Relaxed surfaces of AlSi2O6 (P-1)

Miller indices refer to the conventional cell with roughly a = 5.3 Å, b = 5.3 Å, c = 9.9 Å, alpha = 86.0°, beta = 79.5°, gamma = 60.2°. A slab's termination, or an adsorbate's site, needn't be the most stable one. Unless it was free, the lattice is the bulk crystal's, which may come from another functional.

A (001) slab with H added as an adsorbate (2 Al, 1 H, 12 O and 4 Si atoms, net moment 1 μB), relaxed in RPBE with the first 10 atoms held:
19
Lattice="5.214 0 0 2.6047 4.5255 0 0 0 20.6394" pbc="T T F"
O 3.532 0.639 5.66
O 2.631 3.135 5.659
O 5.247 2.654 5.94
Si 3.747 2.13 6.3
Si 6.447 3.694 6.299
O 3.498 2.052 7.938
O 6.638 3.87 7.937
O 1.459 0.176 8.414
Al 3.139 0.626 9.069
Al 2.836 3.467 9.07
H 5.158 2.807 9.77
O 4.693 3.601 10.1
O 4.593 0.261 10.205
O 2.418 2.024 10.204
Si 4.746 0.395 11.859
Si 2.225 1.957 11.858
O 5.963 1.401 12.246
O 3.363 0.981 12.492
O 2.41 3.447 12.493

A (001) slab (2 Al, 12 O and 4 Si atoms), relaxed in RPBE with the first 10 atoms held:
18
Lattice="5.214 0 0 2.6047 4.5255 0 0 0 20.6394" pbc="T T F"
O 3.532 0.639 5.66
O 2.631 3.135 5.659
O 5.247 2.654 5.94
Si 3.747 2.13 6.3
Si 6.447 3.694 6.299
O 3.498 2.052 7.938
O 6.638 3.87 7.937
O 1.459 0.176 8.414
Al 3.139 0.626 9.069
Al 2.836 3.467 9.07
O 4.517 3.916 9.724
O 4.552 0.221 10.203
O 2.479 2.04 10.203
Si 4.744 0.398 11.841
Si 2.23 1.962 11.841
O 5.945 1.437 12.201
O 3.347 0.957 12.482
O 2.444 3.452 12.481
